Relaxed structures: P4132 Mo3Al2C(110) on R-3m LiPb(01-12)

1 cell of Mo3Al2C(110) on 4 of LiPb(01-12), with [001] along [01-1-1]; the film is strained by +2.9% and +2.7% in the plane and −1.9% along its normal. The learned potential PET-MAD placed the film on the substrate, for up to three pairs of terminations. DFT then relaxed up to 6 Å on each side of the interface, with the rest of the substrate held and the rest of the film rigid, and the same atoms of each slab alone.

The interface (24 Al, 12 C, 20 Li, 36 Mo and 20 Pb atoms), relaxed in r2SCAN+rVV10:
112
Lattice="7.0423 0 0 0 9.9459 0 0 0 38.4" pbc="T T F"
Li 0.016 0.011 6.581
Li 3.537 0.011 6.581
Pb 1.773 2.499 6.584
Pb 5.294 2.499 6.584
Li 0.016 4.984 6.581
Li 3.537 4.984 6.581
Pb 1.773 7.472 6.584
Pb 5.294 7.472 6.584
Pb 1.777 0.014 9.027
Pb 5.298 0.014 9.027
Pb 1.777 4.987 9.027
Pb 5.298 4.987 9.027
Li 0.019 2.501 9.112
Li 3.54 2.501 9.112
Li 0.019 7.474 9.112
Li 3.54 7.474 9.112
Li 0.019 0 11.555
Li 3.54 0 11.555
Pb 1.78 2.486 11.555
Pb 5.301 2.486 11.555
Li 0.019 4.973 11.555
Li 3.54 4.973 11.555
Pb 1.78 7.459 11.555
Pb 5.301 7.459 11.555
Pb 1.766 9.929 13.794
Li 7.001 2.478 14.133
Pb 1.779 4.952 14.088
Li 3.597 7.399 14.081
Li 3.6 2.494 14.154
Pb 5.315 4.953 14.198
Li 7.005 7.428 14.173
Pb 5.262 9.922 14.245
Pb 1.67 1.569 16.47
Pb 2.061 8.328 16.46
Li 0.712 4.216 16.808
Li 2.987 5.666 16.792
Pb 4.801 3.524 17.29
Pb 5.954 6.367 17.3
Li 4.171 0.725 17.541
Li 6.59 9.168 17.54
Al 6.734 1.896 18.457
C 1.855 4.949 18.515
Al 4.022 7.997 18.463
Mo 2.345 2.904 18.968
Mo 1.368 6.997 18.968
Mo 1.862 9.919 19.31
C 3.679 1.276 19.577
Mo 0.128 4.447 19.632
Mo 3.582 5.448 19.63
C 0.033 8.622 19.578
Mo 5.375 9.919 19.972
Mo 4.754 2.906 20.485
Mo 6 6.989 20.484
C 5.376 4.948 20.704
Al 0.496 1.932 20.84
Al 3.216 7.961 20.844
Al 2.254 3.699 21.508
Al 1.456 6.195 21.506
Mo 3.06 0.82 21.583
Mo 0.652 9.081 21.584
Mo 6.637 4.216 22.305
Mo 4.115 5.672 22.306
Al 5.756 1.201 22.488
Al 5 8.694 22.49
Al 4.058 2.999 23.16
Al 6.695 6.893 23.16
C 1.858 9.916 23.189
Mo 1.312 2.067 23.575
Mo 2.398 7.818 23.582
Mo 1.845 4.951 23.902
Mo 3.617 0.471 24.344
C 0.098 3.708 24.345
C 3.617 6.176 24.344
Mo 0.094 9.417 24.347
Mo 5.381 4.944 24.789
Mo 5.922 2.076 25.145
Mo 4.826 7.82 25.149
Al 3.19 3.018 25.546
Al 0.521 6.868 25.545
C 5.375 9.921 25.503
Al 1.451 1.219 26.177
Al 2.251 8.68 26.177
Mo 0.64 4.095 26.367
Mo 3.07 5.793 26.362
Mo 4.149 0.784 27.054
Mo 6.599 9.103 27.053
Al 4.989 3.702 27.246
Al 5.766 6.192 27.253
Al 6.75 1.916 27.921
C 1.855 4.945 27.922
Al 3.997 7.973 27.918
Mo 2.41 2.857 28.271
Mo 1.293 7.035 28.273
Mo 1.85 9.919 28.58
C 3.602 1.192 29.049
Mo 0.158 4.444 29.146
Mo 3.553 5.438 29.14
C 0.099 8.695 29.051
Mo 5.373 9.92 29.48
Mo 4.836 2.831 29.787
Mo 5.903 7.055 29.813
C 5.375 4.934 30.149
Al 0.48 1.846 30.443
Al 3.213 8.029 30.432
Mo 2.941 0.859 30.911
Mo 0.758 9.001 30.914
Al 2.355 3.668 31.083
Al 1.353 6.204 31.087
Mo 6.577 4.124 31.576
Mo 4.185 5.763 31.565
Al 5.453 1.376 31.973
Al 5.249 8.599 31.952

The strained slab of P4132 Mo3Al2C(110) alone (24 Al, 12 C and 36 Mo atoms), relaxed in r2SCAN+rVV10:
72
Lattice="7.0423 0 0 0 9.9459 0 0 0 26.88" pbc="T T F"
Al 6.811 1.917 6.71
Al 3.91 7.929 6.711
C 1.839 4.93 6.949
Mo 2.289 2.818 7.326
Mo 1.387 7.043 7.328
Mo 1.873 9.898 7.54
C 3.668 1.263 7.717
C 0.024 8.608 7.727
Mo 0.101 4.394 7.848
Mo 3.576 5.459 7.85
Mo 5.341 9.889 8.16
Mo 4.768 2.868 8.646
Mo 5.958 6.99 8.646
C 5.363 4.931 8.906
Al 0.486 1.906 9.095
Al 3.202 7.944 9.099
Al 2.244 3.677 9.73
Al 1.439 6.178 9.727
Mo 3.012 0.818 9.79
Mo 0.674 9.048 9.788
Mo 6.61 4.191 10.52
Mo 4.114 5.657 10.521
Al 5.728 1.173 10.697
Al 5.002 8.681 10.699
Al 4.052 2.981 11.369
Al 6.676 6.872 11.369
C 1.847 9.896 11.373
Mo 1.298 2.052 11.801
Mo 2.383 7.794 11.809
Mo 1.833 4.931 12.113
Mo 3.604 0.452 12.555
C 0.085 3.689 12.556
C 3.605 6.157 12.555
Mo 0.082 9.398 12.558
Mo 5.369 4.924 13
Mo 5.91 2.057 13.356
Mo 4.813 7.8 13.36
C 5.363 9.902 13.714
Al 3.177 2.999 13.757
Al 0.508 6.848 13.756
Al 1.439 1.199 14.388
Al 2.238 8.661 14.388
Mo 0.628 4.075 14.579
Mo 3.058 5.773 14.573
Mo 4.137 0.765 15.265
Mo 6.587 9.084 15.264
Al 4.977 3.683 15.457
Al 5.753 6.173 15.464
Al 6.737 1.897 16.132
C 1.842 4.926 16.133
Al 3.985 7.954 16.129
Mo 2.398 2.837 16.482
Mo 1.281 7.015 16.483
Mo 1.837 9.899 16.791
C 3.59 1.173 17.26
C 0.087 8.675 17.262
Mo 0.145 4.425 17.357
Mo 3.541 5.418 17.351
Mo 5.361 9.9 17.691
Mo 4.824 2.812 17.998
Mo 5.89 7.036 18.024
C 5.363 4.914 18.36
Al 3.2 8.009 18.642
Al 0.468 1.827 18.654
Mo 2.929 0.839 19.122
Mo 0.746 8.982 19.125
Al 2.342 3.648 19.294
Al 1.34 6.185 19.298
Mo 6.565 4.105 19.788
Mo 4.172 5.744 19.776
Al 5.441 1.356 20.184
Al 5.237 8.58 20.163

The interface (24 Al, 12 C, 20 Li, 36 Mo and 20 Pb atoms), relaxed in r2SCAN+rVV10:
112
Lattice="7.0423 0 0 0 9.9459 0 0 0 38.4" pbc="T T F"
Li 0.016 0.011 6.614
Li 3.537 0.011 6.614
Pb 1.773 2.499 6.617
Pb 5.294 2.499 6.617
Li 0.016 4.984 6.614
Li 3.537 4.984 6.614
Pb 1.773 7.472 6.617
Pb 5.294 7.472 6.617
Pb 1.777 0.014 9.06
Pb 5.298 0.014 9.06
Li 0.019 2.501 9.144
Li 3.54 2.501 9.144
Pb 1.777 4.987 9.06
Pb 5.298 4.987 9.06
Li 0.019 7.474 9.144
Li 3.54 7.474 9.144
Li 0.019 0 11.588
Li 3.54 0 11.588
Pb 1.78 2.486 11.588
Pb 5.301 2.486 11.588
Li 0.019 4.973 11.588
Li 3.54 4.973 11.588
Pb 1.78 7.459 11.588
Pb 5.301 7.459 11.588
Pb 5.434 4.763 14.039
Li 0.078 7.229 14.03
Pb 5.26 9.765 13.967
Li 0.133 2.228 14.087
Li 3.459 2.273 14.122
Pb 1.716 4.768 14.141
Li 3.543 7.186 14.196
Pb 1.757 9.7 14.23
Li 3.683 4.463 16.213
Pb 5.488 2.014 16.436
Li 3.68 9.706 16.469
Pb 6.31 8.184 16.596
Pb 1.318 3.064 17.193
Pb 2.322 7.164 17.197
Li 1.126 0.228 17.429
Li 6.955 5.544 17.862
Mo 3.55 2.091 18.719
Mo 5.513 0.194 18.766
Al 4.91 7.392 18.836
Al 4.041 4.764 18.852
Al 6.025 3.022 19.317
Al 3.007 9.267 19.293
C 0.946 6.075 19.942
Mo 0.461 8.163 19.918
Mo 1.48 4.021 19.999
Mo 0.958 1.152 20.175
Mo 2.895 6.573 20.443
Mo 6.07 5.605 20.505
C 2.759 2.351 20.59
C 6.286 9.838 20.622
Mo 4.527 1.146 21.14
Mo 5.05 8.258 21.412
Mo 3.917 3.96 21.471
Al 6.631 3.122 21.808
C 4.464 6.121 21.798
Al 2.33 9.107 21.765
Al 0.535 7.365 22.43
Al 1.371 4.892 22.459
Mo 6.784 0.365 22.638
Mo 2.149 1.947 22.598
Mo 5.722 5.312 23.323
Mo 3.235 6.932 23.316
Al 4.883 2.391 23.548
Al 4.058 9.839 23.527
Al 3.143 4.198 24.141
Al 5.809 8.046 24.144
C 0.958 1.144 24.184
Mo 0.411 3.246 24.538
Mo 1.511 8.998 24.547
Mo 0.949 6.128 24.9
Mo 6.24 0.648 25.345
Mo 2.72 1.649 25.343
C 6.243 4.886 25.343
C 2.72 7.354 25.343
Mo 4.484 6.121 25.788
Mo 5.026 3.253 26.144
Mo 3.929 8.997 26.147
C 4.478 1.152 26.501
Al 2.293 4.196 26.545
Al 6.666 8.045 26.544
Al 0.539 2.4 27.134
Al 1.37 9.851 27.131
Mo 6.764 5.326 27.39
Mo 2.192 6.921 27.382
Mo 5.685 0.341 28.063
Mo 3.266 1.956 28.054
Al 4.086 4.873 28.198
Al 4.87 7.377 28.196
Al 5.871 3.127 28.913
C 0.955 6.125 28.949
Al 3.082 9.118 28.91
Mo 1.551 4.027 29.222
Mo 0.36 8.223 29.22
Mo 0.966 1.148 29.518
C 2.708 2.367 30.046
C 6.252 9.899 30.052
Mo 6.402 5.632 30.292
Mo 2.552 6.609 30.287
Mo 4.46 1.149 30.51
Mo 5.027 8.175 30.649
Mo 3.93 4.082 30.654
C 4.477 6.126 30.8
Al 6.431 2.982 31.485
Al 2.517 9.254 31.48
Mo 0.018 0.222 31.836
Mo 1.887 2.074 31.83
Al 1.394 4.751 31.928
Al 0.514 7.496 31.927

The strained slab of P4132 Mo3Al2C(110) alone (24 Al, 12 C and 36 Mo atoms), relaxed in r2SCAN+rVV10:
72
Lattice="7.0423 0 0 0 9.9459 0 0 0 26.88" pbc="T T F"
Mo 3.56 2.02 6.942
Al 4.055 4.678 6.876
Al 4.971 7.475 6.881
Mo 5.447 0.2 6.955
Al 6.107 2.94 7.229
Al 2.909 9.21 7.225
C 0.995 6.068 7.892
Mo 1.52 4.026 8.153
Mo 0.471 8.11 8.152
Mo 0.986 1.1 8.252
Mo 6.147 5.572 8.502
Mo 2.882 6.573 8.502
C 2.775 2.31 8.722
C 6.261 9.815 8.725
Mo 4.524 1.095 9.275
Mo 3.937 3.987 9.559
Mo 5.09 8.155 9.562
Al 6.63 3.09 9.829
C 4.514 6.07 9.84
Al 2.401 9.053 9.83
Al 1.379 4.822 10.573
Al 0.606 7.324 10.577
Mo 6.852 0.317 10.693
Mo 2.177 1.877 10.688
Mo 5.752 5.292 11.405
Mo 3.276 6.845 11.406
Al 4.936 2.359 11.634
Al 4.094 9.785 11.635
Al 3.179 4.147 12.238
Al 5.845 7.995 12.241
C 0.994 1.093 12.281
Mo 0.447 3.195 12.635
Mo 1.547 8.946 12.643
Mo 0.985 6.077 12.997
Mo 6.276 0.597 13.442
Mo 2.756 1.597 13.44
C 6.279 4.834 13.44
C 2.756 7.302 13.439
Mo 4.521 6.07 13.885
Mo 5.062 3.202 14.241
Mo 3.965 8.946 14.244
C 4.515 1.101 14.598
Al 2.329 4.144 14.642
Al 6.702 7.994 14.641
Al 0.576 2.349 15.231
Al 1.406 9.799 15.228
Mo 6.801 5.275 15.487
Mo 2.228 6.87 15.479
Mo 5.721 0.29 16.16
Mo 3.302 1.905 16.151
Al 4.122 4.822 16.295
Al 4.906 7.325 16.293
Al 5.907 3.076 17.01
C 0.991 6.074 17.046
Al 3.118 9.067 17.007
Mo 1.587 3.976 17.319
Mo 0.396 8.172 17.317
Mo 1.002 1.097 17.615
C 2.744 2.316 18.143
C 6.288 9.848 18.149
Mo 6.438 5.581 18.389
Mo 2.588 6.558 18.384
Mo 4.497 1.098 18.607
Mo 5.063 8.124 18.746
Mo 3.966 4.031 18.751
C 4.513 6.075 18.896
Al 6.467 2.931 19.582
Al 2.553 9.203 19.577
Mo 0.054 0.171 19.933
Mo 1.923 2.023 19.927
Al 1.43 4.7 20.025
Al 0.55 7.444 20.023

The interface (24 Al, 12 C, 20 Li, 36 Mo and 20 Pb atoms), relaxed in r2SCAN+rVV10:
112
Lattice="7.0423 0 0 0 9.9459 0 0 0 38.4" pbc="T T F"
Li 0.016 0.011 6.55
Li 3.537 0.011 6.55
Pb 1.773 2.499 6.553
Pb 5.294 2.499 6.553
Li 0.016 4.984 6.55
Li 3.537 4.984 6.55
Pb 1.773 7.472 6.553
Pb 5.294 7.472 6.553
Pb 1.777 0.014 8.996
Pb 5.298 0.014 8.996
Pb 1.777 4.987 8.996
Pb 5.298 4.987 8.996
Li 0.019 2.501 9.081
Li 3.54 2.501 9.081
Li 0.019 7.474 9.081
Li 3.54 7.474 9.081
Li 0.019 0 11.524
Li 3.54 0 11.524
Pb 1.78 2.486 11.524
Pb 5.301 2.486 11.524
Li 0.019 4.973 11.524
Li 3.54 4.973 11.524
Pb 1.78 7.459 11.524
Pb 5.301 7.459 11.524
Li 0.121 7.328 13.832
Li 3.438 2.478 13.912
Pb 1.668 0.014 14.004
Pb 5.42 0.045 14.016
Li 0.102 2.616 13.964
Pb 5.275 4.988 14.111
Li 3.558 7.564 14.067
Pb 1.883 4.991 14.368
Pb 5.14 2.524 16.214
Li 3.49 0.03 16.262
Pb 6.175 7.633 16.4
Pb 1.547 2.332 16.733
Pb 2.39 7.408 16.809
Li 3.42 4.476 17.322
Li 0.558 5.164 17.319
Li 6.514 0.377 17.386
Al 5.159 5.999 18.547
Al 4.704 8.807 18.524
Mo 3.89 1.613 18.754
Mo 6.089 3.066 18.799
Al 1.925 3.625 19.441
Mo 0.302 8.114 19.399
Al 0.974 1.064 19.462
Mo 2.511 6.374 19.522
Al 0.077 5.369 20.108
Al 2.762 9.239 20.112
C 4.971 2.322 20.412
Mo 4.45 4.418 20.641
Mo 5.504 0.236 20.67
Mo 4.918 7.358 20.904
Mo 3.084 1.854 21.297
Mo 6.851 2.844 21.32
C 6.766 8.508 21.323
C 3.241 6.078 21.4
Mo 1.5 7.344 21.863
Mo 1.996 4.483 22.116
Mo 0.896 0.238 22.168
C 1.462 2.361 22.569
Al 6.311 5.382 22.562
Al 3.619 9.272 22.554
Al 5.372 1.106 23.196
Al 4.568 3.589 23.195
Mo 3.741 6.529 23.414
Mo 6.193 8.131 23.36
Mo 2.669 1.498 24.09
Mo 0.233 3.187 24.089
Al 1.057 6.082 24.277
Al 1.853 8.565 24.277
Al 0.119 0.427 24.907
Al 2.785 4.274 24.911
C 4.977 7.319 24.951
Mo 5.529 5.226 25.313
Mo 4.429 9.421 25.304
Mo 4.967 2.356 25.667
C 3.22 1.114 26.11
C 6.739 3.582 26.109
Mo 3.216 6.823 26.112
Mo 6.739 7.823 26.109
Mo 1.461 2.349 26.554
Mo 0.905 5.225 26.914
Mo 2.002 9.427 26.911
Al 6.294 0.412 27.298
Al 3.661 4.292 27.297
C 1.453 7.327 27.27
Al 5.352 6.106 27.949
Al 4.598 8.551 27.948
Mo 3.759 1.578 28.139
Mo 6.193 3.126 28.132
Mo 2.658 6.503 28.845
Mo 0.244 8.143 28.848
Al 1.059 1.116 28.926
Al 1.85 3.595 28.926
Al 0.101 5.395 29.586
Al 2.809 9.263 29.585
C 4.975 2.355 29.79
Mo 5.547 0.271 30.023
Mo 4.4 4.439 30.023
Mo 4.96 7.331 30.495
Mo 3.188 1.83 30.81
Mo 6.758 2.879 30.811
C 3.273 6.017 30.935
C 6.676 8.631 30.933
Mo 1.475 7.334 31.12
Mo 0.979 0.263 31.33
Mo 1.927 4.45 31.332
C 1.452 2.353 31.75
Al 6.385 5.324 31.982
Al 3.555 9.327 31.982

The strained slab of P4132 Mo3Al2C(110) alone (24 Al, 12 C and 36 Mo atoms), relaxed in r2SCAN+rVV10:
72
Lattice="7.0423 0 0 0 9.9459 0 0 0 26.88" pbc="T T F"
Al 5.054 5.945 6.703
Al 4.961 8.777 6.679
Mo 3.982 1.599 7.048
Mo 6.036 3.09 7.052
Al 0.959 1.054 7.621
Al 1.996 3.613 7.628
Mo 0.396 8.214 7.729
Mo 2.533 6.413 7.763
Al 0.082 5.403 8.227
Al 2.878 9.217 8.229
C 5.013 2.312 8.7
Mo 4.511 4.447 8.94
Mo 5.521 0.193 8.96
Mo 4.926 7.335 9.147
Mo 3.088 1.846 9.456
Mo 6.916 2.825 9.466
C 3.245 6.044 9.605
C 6.791 8.466 9.59
Mo 1.57 7.336 10.089
Mo 0.952 0.211 10.355
Mo 2.011 4.448 10.368
C 1.482 2.33 10.794
Al 6.373 5.351 10.763
Al 3.635 9.28 10.76
Al 5.413 1.101 11.421
Al 4.597 3.577 11.427
Mo 3.796 6.481 11.611
Mo 6.229 8.103 11.589
Mo 2.7 1.493 12.316
Mo 0.264 3.182 12.316
Al 1.088 6.077 12.504
Al 1.884 8.56 12.504
Al 0.149 0.422 13.134
Al 2.816 4.27 13.138
C 5.007 7.314 13.178
Mo 5.56 5.222 13.54
Mo 4.46 9.416 13.531
Mo 4.998 2.352 13.894
C 3.25 1.11 14.337
C 6.77 3.578 14.336
Mo 3.247 6.818 14.339
Mo 6.769 7.818 14.336
Mo 1.491 2.345 14.781
Mo 0.936 5.221 15.141
Mo 2.033 9.423 15.138
Al 6.325 0.408 15.525
Al 3.691 4.287 15.524
C 1.484 7.322 15.497
Al 5.382 6.102 16.176
Al 4.629 8.547 16.175
Mo 3.789 1.573 16.366
Mo 6.224 3.121 16.359
Mo 2.688 6.498 17.072
Mo 0.274 8.139 17.075
Al 1.09 1.111 17.153
Al 1.88 3.59 17.153
Al 0.131 5.39 17.813
Al 2.839 9.258 17.812
C 5.005 2.35 18.017
Mo 5.578 0.266 18.25
Mo 4.431 4.434 18.25
Mo 4.991 7.327 18.722
Mo 3.218 1.826 19.037
Mo 6.789 2.875 19.038
C 3.304 6.013 19.162
C 6.707 8.627 19.16
Mo 1.505 7.329 19.348
Mo 1.009 0.259 19.557
Mo 1.958 4.446 19.559
C 1.482 2.349 19.977
Al 6.416 5.319 20.209
Al 3.586 9.322 20.209
